Relaxed structures from a DFT study of an adlayer of atomic B on Cu(111)

They can include metastable forms and reference structures, such as a clean host or a free molecule. Learned potentials proposed many of the starting structures, and made any amorphous part.

A slab (B16Cu64), relaxed in rev-vdW-DF2 with the first 32 atoms held:
80
Lattice="10.2041 0 0 -5.102 8.837 0 0 0 22.5" pbc="T T F"
Cu 1.276 0.736 6
Cu 3.826 0.736 6
Cu 6.378 0.736 6
Cu 8.929 0.736 6
Cu 0 2.946 6
Cu 2.551 2.946 6
Cu 5.102 2.946 6
Cu 7.653 2.946 6
Cu -1.276 5.155 6
Cu 1.275 5.155 6
Cu 3.826 5.155 6
Cu 6.378 5.155 6
Cu -2.551 7.364 6
Cu 0 7.364 6
Cu 2.551 7.364 6
Cu 5.102 7.364 6
Cu 0 0 8.083
Cu 2.551 0 8.083
Cu 5.102 0 8.083
Cu 7.653 0 8.083
Cu -1.276 2.209 8.083
Cu 1.275 2.209 8.083
Cu 3.826 2.209 8.083
Cu 6.378 2.209 8.083
Cu -2.551 4.418 8.083
Cu 0 4.418 8.083
Cu 2.551 4.418 8.083
Cu 5.102 4.418 8.083
Cu -3.827 6.628 8.083
Cu -1.276 6.628 8.083
Cu 1.276 6.628 8.083
Cu 3.826 6.628 8.083
Cu -0.009 1.502 10.143
Cu 7.629 1.479 10.113
Cu -1.255 3.714 10.128
Cu 1.281 3.697 10.148
Cu -0.035 5.923 10.139
Cu 2.543 5.89 10.15
Cu 3.807 8.095 10.121
Cu 2.506 1.501 10.209
Cu 5.077 1.493 10.195
Cu 3.815 3.683 10.233
Cu 6.337 3.697 10.15
Cu -2.611 5.894 10.159
Cu 5.074 5.891 10.22
Cu -3.879 8.126 10.202
Cu -1.319 8.111 10.153
Cu 1.253 8.126 10.157
Cu 8.905 0.743 12.104
Cu 7.705 2.972 12.059
Cu 1.156 5.204 12.143
Cu 3.772 0.732 12.21
Cu 0.012 2.971 12.219
Cu -1.35 5.27 12.224
Cu -2.615 7.375 12.214
Cu -0.071 7.431 12.217
Cu 2.474 7.391 12.167
Cu 6.327 0.748 12.307
Cu 5.04 7.343 12.319
Cu 1.25 0.707 12.36
Cu 2.559 2.95 12.379
Cu 5.097 2.908 12.396
Cu 3.786 5.116 12.351
Cu 6.269 5.146 12.357
B 6.521 3.511 13.819
B -2.606 4.782 13.933
B 9.964 0.329 14.048
B 7.725 0.36 14.033
B 7.106 1.916 13.979
B 2.25 4.68 13.986
B 3.17 6.244 14.007
B 0.48 1.802 14.079
B 8.888 1.755 14.115
B 1.3 3.278 14.071
B 3.902 7.793 14.121
B 1.448 6.232 14.245
B 8.144 3.241 14.252
B -1.058 4.697 14.289
B 0.559 4.85 14.318
B 2.236 7.625 14.388

A slab (B16Cu64), relaxed in rev-vdW-DF2 with the first 32 atoms held:
80
Lattice="10.2041 0 0 -5.102 8.837 0 0 0 22.5" pbc="T T F"
Cu 1.276 0.736 6
Cu 3.826 0.736 6
Cu 6.378 0.736 6
Cu 8.929 0.736 6
Cu 0 2.946 6
Cu 2.551 2.946 6
Cu 5.102 2.946 6
Cu 7.653 2.946 6
Cu -1.276 5.155 6
Cu 1.275 5.155 6
Cu 3.826 5.155 6
Cu 6.378 5.155 6
Cu -2.551 7.364 6
Cu 0 7.364 6
Cu 2.551 7.364 6
Cu 5.102 7.364 6
Cu 0 0 8.083
Cu 2.551 0 8.083
Cu 5.102 0 8.083
Cu 7.653 0 8.083
Cu -1.276 2.209 8.083
Cu 1.275 2.209 8.083
Cu 3.826 2.209 8.083
Cu 6.378 2.209 8.083
Cu -2.551 4.418 8.083
Cu 0 4.418 8.083
Cu 2.551 4.418 8.083
Cu 5.102 4.418 8.083
Cu -3.827 6.628 8.083
Cu -1.276 6.628 8.083
Cu 1.276 6.628 8.083
Cu 3.826 6.628 8.083
Cu 2.525 1.486 10.128
Cu 5.08 1.485 10.133
Cu 1.244 3.687 10.143
Cu 6.363 3.689 10.145
Cu -2.559 5.901 10.135
Cu -0.032 5.903 10.137
Cu 2.529 5.916 10.13
Cu 5.083 5.917 10.125
Cu -0.023 1.505 10.165
Cu 7.629 1.506 10.162
Cu -1.296 3.675 10.248
Cu 3.804 3.714 10.166
Cu -3.85 8.109 10.185
Cu -1.296 8.083 10.167
Cu 1.253 8.108 10.191
Cu 3.801 8.103 10.2
Cu 3.789 0.736 12.145
Cu 1.26 5.17 12.119
Cu 6.329 5.176 12.115
Cu 1.226 0.785 12.204
Cu 6.347 0.786 12.215
Cu 8.883 0.809 12.191
Cu 2.529 2.894 12.192
Cu 5.046 2.899 12.2
Cu -1.312 5.168 12.224
Cu 3.794 5.26 12.182
Cu -0.038 7.448 12.322
Cu -2.591 7.451 12.318
Cu 5.085 7.476 12.343
Cu -0.013 2.936 12.425
Cu 7.588 2.946 12.411
Cu 2.494 7.47 12.352
B 6.333 6.504 13.948
B 1.38 3.333 13.993
B 6.201 3.336 13.996
B 1.248 6.502 13.954
B 0.257 4.556 14.119
B 7.318 4.561 14.115
B -2.178 6.309 14.055
B -0.444 6.303 14.057
B 2.064 4.906 14.204
B 5.515 4.91 14.193
B 2.912 6.423 14.209
B 4.66 6.43 14.178
B 2.977 3.395 14.273
B 4.609 3.397 14.295
B 3.791 4.962 14.428
B -1.314 4.936 14.494

A slab (B20Cu64), relaxed in rev-vdW-DF2 with the first 32 atoms held:
84
Lattice="10.2041 0 0 -5.102 8.837 0 0 0 22.5" pbc="T T F"
Cu 1.276 0.736 6
Cu 3.826 0.736 6
Cu 6.378 0.736 6
Cu 8.929 0.736 6
Cu 0 2.946 6
Cu 2.551 2.946 6
Cu 5.102 2.946 6
Cu 7.653 2.946 6
Cu -1.276 5.155 6
Cu 1.275 5.155 6
Cu 3.826 5.155 6
Cu 6.378 5.155 6
Cu -2.551 7.364 6
Cu 0 7.364 6
Cu 2.551 7.364 6
Cu 5.102 7.364 6
Cu 0 0 8.083
Cu 2.551 0 8.083
Cu 5.102 0 8.083
Cu 7.653 0 8.083
Cu -1.276 2.209 8.083
Cu 1.275 2.209 8.083
Cu 3.826 2.209 8.083
Cu 6.378 2.209 8.083
Cu -2.551 4.418 8.083
Cu 0 4.418 8.083
Cu 2.551 4.418 8.083
Cu 5.102 4.418 8.083
Cu -3.827 6.628 8.083
Cu -1.276 6.628 8.083
Cu 1.276 6.628 8.083
Cu 3.826 6.628 8.083
Cu 7.641 1.483 10.124
Cu 1.26 3.671 10.128
Cu 6.344 3.709 10.14
Cu 2.527 5.894 10.13
Cu 3.812 8.098 10.138
Cu 0.003 1.495 10.15
Cu 2.542 1.479 10.215
Cu 5.086 1.5 10.164
Cu -1.274 3.702 10.162
Cu 3.808 3.696 10.219
Cu -2.576 5.91 10.156
Cu -0.05 5.914 10.177
Cu 5.065 5.908 10.194
Cu -3.871 8.125 10.175
Cu -1.287 8.131 10.171
Cu 1.255 8.097 10.162
Cu 8.94 0.757 12.137
Cu 7.618 2.948 12.126
Cu 1.231 5.134 12.107
Cu 6.393 0.714 12.193
Cu -2.573 7.418 12.184
Cu 2.543 7.361 12.188
Cu 3.833 0.768 12.346
Cu 2.557 2.939 12.314
Cu -0.036 2.955 12.274
Cu 5.069 2.98 12.307
Cu -1.376 5.211 12.299
Cu 3.804 5.173 12.324
Cu 6.329 5.218 12.255
Cu -0.07 7.386 12.29
Cu 5.121 7.374 12.331
Cu 1.292 0.727 12.355
B 7.268 4.335 13.856
B 5.04 0.033 13.962
B 5.423 1.607 13.967
B 2.256 4.285 14.012
B 4.742 8.783 14.045
B 0.41 1.46 14.147
B 1.277 2.913 14.079
B 6.337 2.966 14.081
B 0.364 4.375 14.117
B 3.847 7.279 14.075
B 7.152 1.411 14.2
B 2.952 5.823 14.208
B 1.231 5.913 14.15
B 2.935 8.787 14.162
B 8.906 1.431 14.269
B 8.089 2.927 14.322
B -1.336 4.457 14.359
B -0.455 5.862 14.414
B 2.113 7.327 14.411
B 0.286 7.347 14.471

A slab (B20Cu64), relaxed in rev-vdW-DF2 with the first 32 atoms held:
84
Lattice="10.2041 0 0 -5.102 8.837 0 0 0 22.5" pbc="T T F"
Cu 1.276 0.736 6
Cu 3.826 0.736 6
Cu 6.378 0.736 6
Cu 8.929 0.736 6
Cu 0 2.946 6
Cu 2.551 2.946 6
Cu 5.102 2.946 6
Cu 7.653 2.946 6
Cu -1.276 5.155 6
Cu 1.275 5.155 6
Cu 3.826 5.155 6
Cu 6.378 5.155 6
Cu -2.551 7.364 6
Cu 0 7.364 6
Cu 2.551 7.364 6
Cu 5.102 7.364 6
Cu 0 0 8.083
Cu 2.551 0 8.083
Cu 5.102 0 8.083
Cu 7.653 0 8.083
Cu -1.276 2.209 8.083
Cu 1.275 2.209 8.083
Cu 3.826 2.209 8.083
Cu 6.378 2.209 8.083
Cu -2.551 4.418 8.083
Cu 0 4.418 8.083
Cu 2.551 4.418 8.083
Cu 5.102 4.418 8.083
Cu -3.827 6.628 8.083
Cu -1.276 6.628 8.083
Cu 1.276 6.628 8.083
Cu 3.826 6.628 8.083
Cu -0.009 1.476 10.136
Cu 7.611 1.483 10.119
Cu 1.287 3.667 10.108
Cu -0.028 5.913 10.107
Cu 2.572 5.91 10.126
Cu -1.324 8.117 10.137
Cu 1.268 8.113 10.141
Cu 3.82 8.1 10.133
Cu 2.524 1.491 10.248
Cu 5.047 1.494 10.182
Cu -1.269 3.706 10.158
Cu 6.338 3.692 10.165
Cu -2.592 5.888 10.194
Cu -3.845 8.121 10.207
Cu 3.817 3.71 10.251
Cu 5.097 5.903 10.258
Cu 1.261 5.178 12.041
Cu 8.842 0.749 12.126
Cu 7.684 2.943 12.131
Cu -0.013 7.388 12.135
Cu 6.298 0.754 12.225
Cu 0.044 2.95 12.165
Cu 2.534 7.401 12.196
Cu 3.768 0.707 12.323
Cu -1.267 5.173 12.264
Cu -2.651 7.371 12.285
Cu 5.075 7.388 12.335
Cu 1.265 0.746 12.368
Cu 5.107 2.938 12.37
Cu 2.594 2.964 12.401
Cu 6.338 5.117 12.379
Cu 3.835 5.155 12.418
B 9.973 0.275 13.919
B 6.579 3.448 13.908
B 9.023 1.784 13.998
B 2.275 4.676 13.959
B 0.482 4.755 14.037
B -0.304 6.294 13.964
B -1.365 7.695 13.967
B -0.101 8.688 13.967
B 0.554 1.774 14.141
B 7.216 1.835 14.123
B -2.042 6.232 14.063
B 3.103 6.254 14.093
B 3.96 7.728 14.092
B 1.392 3.247 14.219
B 7.421 4.796 14.191
B 1.4 6.202 14.157
B 6.533 0.314 14.333
B -0.342 3.256 14.357
B 2.264 7.68 14.418
B 8.157 3.226 14.453

A slab (B20Cu64), relaxed in rev-vdW-DF2 with the first 32 atoms held:
84
Lattice="10.2041 0 0 -5.102 8.837 0 0 0 22.5" pbc="T T F"
Cu 1.276 0.736 6
Cu 3.826 0.736 6
Cu 6.378 0.736 6
Cu 8.929 0.736 6
Cu 0 2.946 6
Cu 2.551 2.946 6
Cu 5.102 2.946 6
Cu 7.653 2.946 6
Cu -1.276 5.155 6
Cu 1.275 5.155 6
Cu 3.826 5.155 6
Cu 6.378 5.155 6
Cu -2.551 7.364 6
Cu 0 7.364 6
Cu 2.551 7.364 6
Cu 5.102 7.364 6
Cu 0 0 8.083
Cu 2.551 0 8.083
Cu 5.102 0 8.083
Cu 7.653 0 8.083
Cu -1.276 2.209 8.083
Cu 1.275 2.209 8.083
Cu 3.826 2.209 8.083
Cu 6.378 2.209 8.083
Cu -2.551 4.418 8.083
Cu 0 4.418 8.083
Cu 2.551 4.418 8.083
Cu 5.102 4.418 8.083
Cu -3.827 6.628 8.083
Cu -1.276 6.628 8.083
Cu 1.276 6.628 8.083
Cu 3.826 6.628 8.083
Cu 0.017 1.456 10.149
Cu 5.072 1.501 10.138
Cu 7.67 1.486 10.126
Cu -1.283 3.669 10.105
Cu -2.603 5.909 10.124
Cu 0.004 5.907 10.103
Cu 2.556 5.902 10.145
Cu 1.261 8.099 10.107
Cu 1.28 3.696 10.17
Cu 6.336 3.707 10.177
Cu 5.083 5.889 10.248
Cu -3.842 8.118 10.216
Cu -1.322 8.126 10.19
Cu 3.808 8.096 10.168
Cu 2.56 1.49 10.254
Cu 3.807 3.703 10.257
Cu -1.288 5.185 12.033
Cu 6.401 0.749 12.053
Cu 7.615 2.994 12.148
Cu 8.942 0.717 12.212
Cu -0.035 2.947 12.166
Cu 1.252 5.214 12.194
Cu -0.063 7.38 12.169
Cu 1.328 0.726 12.35
Cu 5.05 2.962 12.332
Cu -2.571 7.327 12.314
Cu 2.472 7.399 12.252
Cu 5.087 7.364 12.302
Cu 3.863 0.731 12.406
Cu 2.534 2.963 12.39
Cu 3.791 5.192 12.447
Cu 6.334 5.222 12.428
B -1.389 4.013 13.836
B 5.304 1.349 13.91
B 3.815 6.938 13.924
B 1.152 2.532 14.031
B 1.886 4.137 14
B -2.273 5.546 13.975
B 0.868 6.956 14.025
B 0.668 8.625 13.979
B 0.225 1.071 14.115
B 7.023 1.102 14.122
B 6.222 2.711 14.122
B -0.635 5.703 14.143
B 2.462 5.951 14.078
B 4.514 8.44 14.116
B 7.073 4.13 14.157
B 8.704 1.038 14.43
B 7.901 2.588 14.365
B -0.582 2.574 14.571
B 0.247 3.998 14.641
B 0.99 5.445 14.719

A slab (B20Cu64), relaxed in rev-vdW-DF2 with the first 32 atoms held:
84
Lattice="10.2041 0 0 -5.102 8.837 0 0 0 22.5" pbc="T T F"
Cu 1.276 0.736 6
Cu 3.826 0.736 6
Cu 6.378 0.736 6
Cu 8.929 0.736 6
Cu 0 2.946 6
Cu 2.551 2.946 6
Cu 5.102 2.946 6
Cu 7.653 2.946 6
Cu -1.276 5.155 6
Cu 1.275 5.155 6
Cu 3.826 5.155 6
Cu 6.378 5.155 6
Cu -2.551 7.364 6
Cu 0 7.364 6
Cu 2.551 7.364 6
Cu 5.102 7.364 6
Cu 0 0 8.083
Cu 2.551 0 8.083
Cu 5.102 0 8.083
Cu 7.653 0 8.083
Cu -1.276 2.209 8.083
Cu 1.275 2.209 8.083
Cu 3.826 2.209 8.083
Cu 6.378 2.209 8.083
Cu -2.551 4.418 8.083
Cu 0 4.418 8.083
Cu 2.551 4.418 8.083
Cu 5.102 4.418 8.083
Cu -3.827 6.628 8.083
Cu -1.276 6.628 8.083
Cu 1.276 6.628 8.083
Cu 3.826 6.628 8.083
Cu 0.009 1.462 10.126
Cu 5.076 1.502 10.149
Cu 7.64 1.477 10.123
Cu -1.293 3.67 10.131
Cu 1.277 3.696 10.138
Cu -2.587 5.921 10.149
Cu -0.026 5.917 10.114
Cu 2.536 5.907 10.137
Cu 1.255 8.101 10.128
Cu 2.523 1.477 10.247
Cu 3.794 3.68 10.205
Cu 6.342 3.723 10.169
Cu 5.063 5.901 10.249
Cu -3.86 8.086 10.239
Cu -1.328 8.14 10.194
Cu 3.821 8.1 10.157
Cu 6.394 0.731 12.137
Cu 0.006 2.91 12.127
Cu -1.279 5.163 12.098
Cu 8.906 0.774 12.173
Cu 7.6 2.956 12.165
Cu 1.198 5.224 12.169
Cu -0.05 7.418 12.201
Cu 2.51 7.363 12.179
Cu 3.844 0.8 12.349
Cu 5.034 3.02 12.295
Cu 3.752 5.149 12.322
Cu 6.353 5.212 12.332
Cu 1.273 0.672 12.374
Cu 2.526 2.919 12.37
Cu 5.093 7.338 12.437
Cu -2.558 7.363 12.388
B 5.336 1.629 13.883
B -2.351 5.811 13.88
B 5.141 0.051 13.965
B 2.057 4.346 13.951
B 0.315 4.412 14.017
B 4.669 8.804 13.994
B 0.345 1.422 14.14
B 1.218 2.861 14.113
B 6.32 2.928 14.101
B 2.773 5.846 14.06
B -0.649 6.005 14.128
B 3.703 7.361 14.072
B 7.079 1.386 14.153
B -0.531 2.916 14.225
B 7.111 4.368 14.156
B 2.912 8.833 14.195
B 8.009 2.875 14.334
B -1.379 4.467 14.34
B 0.356 7.324 14.329
B 2.06 7.348 14.392

A slab (B21Cu64), relaxed in rev-vdW-DF2 with the first 32 atoms held:
85
Lattice="10.2041 0 0 -5.102 8.837 0 0 0 22.5" pbc="T T F"
Cu 1.276 0.736 6
Cu 3.826 0.736 6
Cu 6.378 0.736 6
Cu 8.929 0.736 6
Cu 0 2.946 6
Cu 2.551 2.946 6
Cu 5.102 2.946 6
Cu 7.653 2.946 6
Cu -1.276 5.155 6
Cu 1.275 5.155 6
Cu 3.826 5.155 6
Cu 6.378 5.155 6
Cu -2.551 7.364 6
Cu 0 7.364 6
Cu 2.551 7.364 6
Cu 5.102 7.364 6
Cu 0 0 8.083
Cu 2.551 0 8.083
Cu 5.102 0 8.083
Cu 7.653 0 8.083
Cu -1.276 2.209 8.083
Cu 1.275 2.209 8.083
Cu 3.826 2.209 8.083
Cu 6.378 2.209 8.083
Cu -2.551 4.418 8.083
Cu 0 4.418 8.083
Cu 2.551 4.418 8.083
Cu 5.102 4.418 8.083
Cu -3.827 6.628 8.083
Cu -1.276 6.628 8.083
Cu 1.276 6.628 8.083
Cu 3.826 6.628 8.083
Cu 0.002 1.498 10.112
Cu 7.592 1.489 10.145
Cu 1.258 3.687 10.13
Cu 2.535 5.908 10.122
Cu 5.099 5.9 10.145
Cu -3.835 8.106 10.147
Cu 3.808 8.086 10.11
Cu 2.541 1.471 10.162
Cu 5.082 1.481 10.243
Cu -1.33 3.699 10.171
Cu 3.816 3.683 10.152
Cu 6.351 3.695 10.224
Cu -2.578 5.894 10.238
Cu -0.052 5.911 10.161
Cu -1.294 8.117 10.213
Cu 1.233 8.123 10.174
Cu 8.912 0.736 12.03
Cu 1.276 5.184 12.119
Cu 1.241 0.777 12.22
Cu -0.055 2.983 12.166
Cu 2.499 2.956 12.189
Cu 3.801 5.197 12.159
Cu 2.52 7.372 12.174
Cu 5.072 7.363 12.208
Cu 7.602 2.919 12.346
Cu -2.544 7.36 12.306
Cu -0.045 7.379 12.322
Cu 6.336 0.741 12.403
Cu 3.801 0.757 12.356
Cu 5.087 2.941 12.352
Cu 6.353 5.129 12.354
Cu -1.315 5.177 12.362
B 7.934 1.311 13.924
B 0.216 5.752 13.922
B -4.771 8.639 13.95
B -0.474 1.277 14.007
B 1.159 4.242 14.049
B 4.614 4.285 13.982
B -3.856 7.147 14.014
B -3.03 8.601 14.02
B 3.719 2.674 14.058
B 5.413 5.759 14.141
B 1.152 7.145 14.054
B 2.037 8.59 14.136
B 3.752 8.592 14.076
B 2.845 1.252 14.198
B -1.386 2.76 14.174
B 2.886 4.226 14.246
B -0.567 4.253 14.167
B 0.344 2.768 14.336
B 3.719 5.69 14.408
B 2.852 7.121 14.355
B 2.047 2.763 14.452

A slab (B21Cu64), relaxed in rev-vdW-DF2 with the first 32 atoms held:
85
Lattice="10.2041 0 0 -5.102 8.837 0 0 0 22.5" pbc="T T F"
Cu 1.276 0.736 6
Cu 3.826 0.736 6
Cu 6.378 0.736 6
Cu 8.929 0.736 6
Cu 0 2.946 6
Cu 2.551 2.946 6
Cu 5.102 2.946 6
Cu 7.653 2.946 6
Cu -1.276 5.155 6
Cu 1.275 5.155 6
Cu 3.826 5.155 6
Cu 6.378 5.155 6
Cu -2.551 7.364 6
Cu 0 7.364 6
Cu 2.551 7.364 6
Cu 5.102 7.364 6
Cu 0 0 8.083
Cu 2.551 0 8.083
Cu 5.102 0 8.083
Cu 7.653 0 8.083
Cu -1.276 2.209 8.083
Cu 1.275 2.209 8.083
Cu 3.826 2.209 8.083
Cu 6.378 2.209 8.083
Cu -2.551 4.418 8.083
Cu 0 4.418 8.083
Cu 2.551 4.418 8.083
Cu 5.102 4.418 8.083
Cu -3.827 6.628 8.083
Cu -1.276 6.628 8.083
Cu 1.276 6.628 8.083
Cu 3.826 6.628 8.083
Cu 0.02 1.482 10.108
Cu 5.081 1.5 10.146
Cu 7.633 1.482 10.112
Cu 1.274 3.677 10.112
Cu 2.541 5.892 10.117
Cu 3.816 8.081 10.112
Cu 2.536 1.48 10.229
Cu -1.277 3.704 10.182
Cu 3.826 3.687 10.225
Cu 6.359 3.703 10.173
Cu -2.571 5.91 10.157
Cu -0.057 5.928 10.186
Cu 5.08 5.91 10.228
Cu -3.868 8.119 10.194
Cu -1.284 8.126 10.182
Cu 1.257 8.087 10.16
Cu 8.936 0.726 12.059
Cu 1.24 5.167 12.084
Cu 6.388 0.722 12.153
Cu 0.04 2.912 12.177
Cu 7.663 2.908 12.206
Cu -2.566 7.407 12.201
Cu 2.569 7.356 12.169
Cu 3.845 0.768 12.31
Cu 2.573 2.941 12.331
Cu 5.105 2.968 12.331
Cu 3.811 5.143 12.327
Cu -1.34 5.196 12.329
Cu 6.348 5.231 12.26
Cu -0.063 7.416 12.346
Cu 1.312 0.721 12.383
Cu 5.117 7.398 12.389
B 7.374 4.477 13.831
B 5.172 0.158 13.921
B 9.023 1.703 13.925
B 2.37 4.512 13.903
B 9.924 0.156 14.002
B 5.677 1.701 13.994
B 0.452 4.598 13.984
B 6.422 3.147 14.11
B 0.572 1.635 14.227
B 1.413 3.111 14.195
B 1.336 6.066 14.217
B 3.066 6.059 14.172
B 3.88 7.552 14.16
B 8.162 0.207 14.435
B 2.17 7.55 14.367
B -0.291 3.109 14.455
B -1.277 4.692 14.538
B 0.393 7.5 14.52
B 7.338 1.662 14.615
B 8.143 3.159 14.608
B -0.3 6.006 14.705

A slab (B21Cu64), relaxed in rev-vdW-DF2 with the first 32 atoms held:
85
Lattice="10.2041 0 0 -5.102 8.837 0 0 0 22.5" pbc="T T F"
Cu 1.276 0.736 6
Cu 3.826 0.736 6
Cu 6.378 0.736 6
Cu 8.929 0.736 6
Cu 0 2.946 6
Cu 2.551 2.946 6
Cu 5.102 2.946 6
Cu 7.653 2.946 6
Cu -1.276 5.155 6
Cu 1.275 5.155 6
Cu 3.826 5.155 6
Cu 6.378 5.155 6
Cu -2.551 7.364 6
Cu 0 7.364 6
Cu 2.551 7.364 6
Cu 5.102 7.364 6
Cu 0 0 8.083
Cu 2.551 0 8.083
Cu 5.102 0 8.083
Cu 7.653 0 8.083
Cu -1.276 2.209 8.083
Cu 1.275 2.209 8.083
Cu 3.826 2.209 8.083
Cu 6.378 2.209 8.083
Cu -2.551 4.418 8.083
Cu 0 4.418 8.083
Cu 2.551 4.418 8.083
Cu 5.102 4.418 8.083
Cu -3.827 6.628 8.083
Cu -1.276 6.628 8.083
Cu 1.276 6.628 8.083
Cu 3.826 6.628 8.083
Cu -0.006 1.468 10.136
Cu -1.302 3.687 10.115
Cu 1.271 3.681 10.127
Cu -2.589 5.91 10.146
Cu -0.004 5.89 10.117
Cu 2.547 5.89 10.127
Cu -1.314 8.12 10.144
Cu 1.255 8.116 10.115
Cu 3.825 8.103 10.136
Cu 2.526 1.484 10.22
Cu 5.064 1.505 10.18
Cu 7.635 1.48 10.165
Cu 6.328 3.694 10.179
Cu 5.077 5.902 10.22
Cu -3.86 8.116 10.231
Cu 3.808 3.689 10.278
Cu -0.042 2.959 12.129
Cu -1.295 5.194 12.13
Cu -0.048 7.351 12.128
Cu 2.513 7.384 12.129
Cu 6.338 0.72 12.181
Cu 8.931 0.728 12.192
Cu 7.643 2.978 12.18
Cu 1.289 5.14 12.159
Cu 3.778 0.718 12.322
Cu 6.363 5.196 12.323
Cu -2.571 7.37 12.275
Cu 1.272 0.735 12.38
Cu 2.526 2.923 12.36
Cu 5.073 2.956 12.427
Cu 3.827 5.176 12.359
Cu 5.096 7.357 12.38
B -2.433 5.017 13.922
B -0.479 8.41 13.921
B 5.074 1.108 14.04
B 0.993 2.366 14.009
B 6.662 3.863 14.035
B 3.533 6.769 14.01
B 0.072 0.923 14.177
B -0.827 2.427 14.231
B 0.032 3.889 14.213
B 1.775 3.873 14.169
B 2.62 5.337 14.166
B 1.732 6.838 14.207
B 2.571 8.313 14.233
B 4.323 8.287 14.18
B 6.789 0.941 14.294
B 5.911 2.46 14.339
B 7.666 2.461 14.291
B -0.881 5.395 14.297
B 0.854 5.38 14.307
B -0.029 6.875 14.293
B 8.559 0.932 14.369

A slab (B21Cu64), relaxed in rev-vdW-DF2 with the first 32 atoms held:
85
Lattice="10.2041 0 0 -5.102 8.837 0 0 0 22.5" pbc="T T F"
Cu 1.276 0.736 6
Cu 3.826 0.736 6
Cu 6.378 0.736 6
Cu 8.929 0.736 6
Cu 0 2.946 6
Cu 2.551 2.946 6
Cu 5.102 2.946 6
Cu 7.653 2.946 6
Cu -1.276 5.155 6
Cu 1.275 5.155 6
Cu 3.826 5.155 6
Cu 6.378 5.155 6
Cu -2.551 7.364 6
Cu 0 7.364 6
Cu 2.551 7.364 6
Cu 5.102 7.364 6
Cu 0 0 8.083
Cu 2.551 0 8.083
Cu 5.102 0 8.083
Cu 7.653 0 8.083
Cu -1.276 2.209 8.083
Cu 1.275 2.209 8.083
Cu 3.826 2.209 8.083
Cu 6.378 2.209 8.083
Cu -2.551 4.418 8.083
Cu 0 4.418 8.083
Cu 2.551 4.418 8.083
Cu 5.102 4.418 8.083
Cu -3.827 6.628 8.083
Cu -1.276 6.628 8.083
Cu 1.276 6.628 8.083
Cu 3.826 6.628 8.083
Cu 0.011 1.467 10.118
Cu 7.628 1.464 10.143
Cu -1.28 3.708 10.144
Cu 1.28 3.66 10.095
Cu 2.558 5.887 10.068
Cu 3.848 8.108 10.094
Cu 2.526 1.488 10.226
Cu 5.077 1.49 10.158
Cu 6.338 3.705 10.163
Cu -2.578 5.905 10.158
Cu -0.034 5.929 10.162
Cu -3.852 8.115 10.225
Cu -1.285 8.107 10.228
Cu 1.226 8.111 10.162
Cu 3.802 3.69 10.257
Cu 5.082 5.91 10.257
Cu 1.294 5.133 12.019
Cu 2.581 7.36 12.019
Cu 8.936 0.738 12.137
Cu 0.004 2.939 12.139
Cu 6.32 0.698 12.242
Cu 7.664 2.94 12.165
Cu -1.272 5.224 12.243
Cu 3.808 0.748 12.258
Cu 5.056 2.95 12.305
Cu 6.35 5.194 12.304
Cu -2.57 7.377 12.257
Cu 1.301 0.723 12.399
Cu 2.526 2.923 12.414
Cu 3.807 5.167 12.354
Cu -0.039 7.386 12.445
Cu 5.109 7.4 12.414
B -1.093 2.101 13.869
B 5.973 2.06 13.875
B -2.626 4.839 13.874
B 6.612 3.544 13.992
B 2.391 4.975 14.004
B 0.556 5.054 13.96
B 3.262 6.484 14.005
B 2.275 8.033 13.961
B -0.144 0.559 14.113
B 0.716 2.05 14.115
B 1.504 3.548 14.255
B 4.053 7.965 14.254
B 1.536 6.474 14.404
B 8.322 0.622 14.476
B -0.206 3.524 14.477
B 6.477 0.617 14.571
B -1.125 5.123 14.571
B -0.164 6.518 14.698
B 0.648 7.924 14.698
B 7.441 2.087 14.852
B -1.915 3.555 14.851
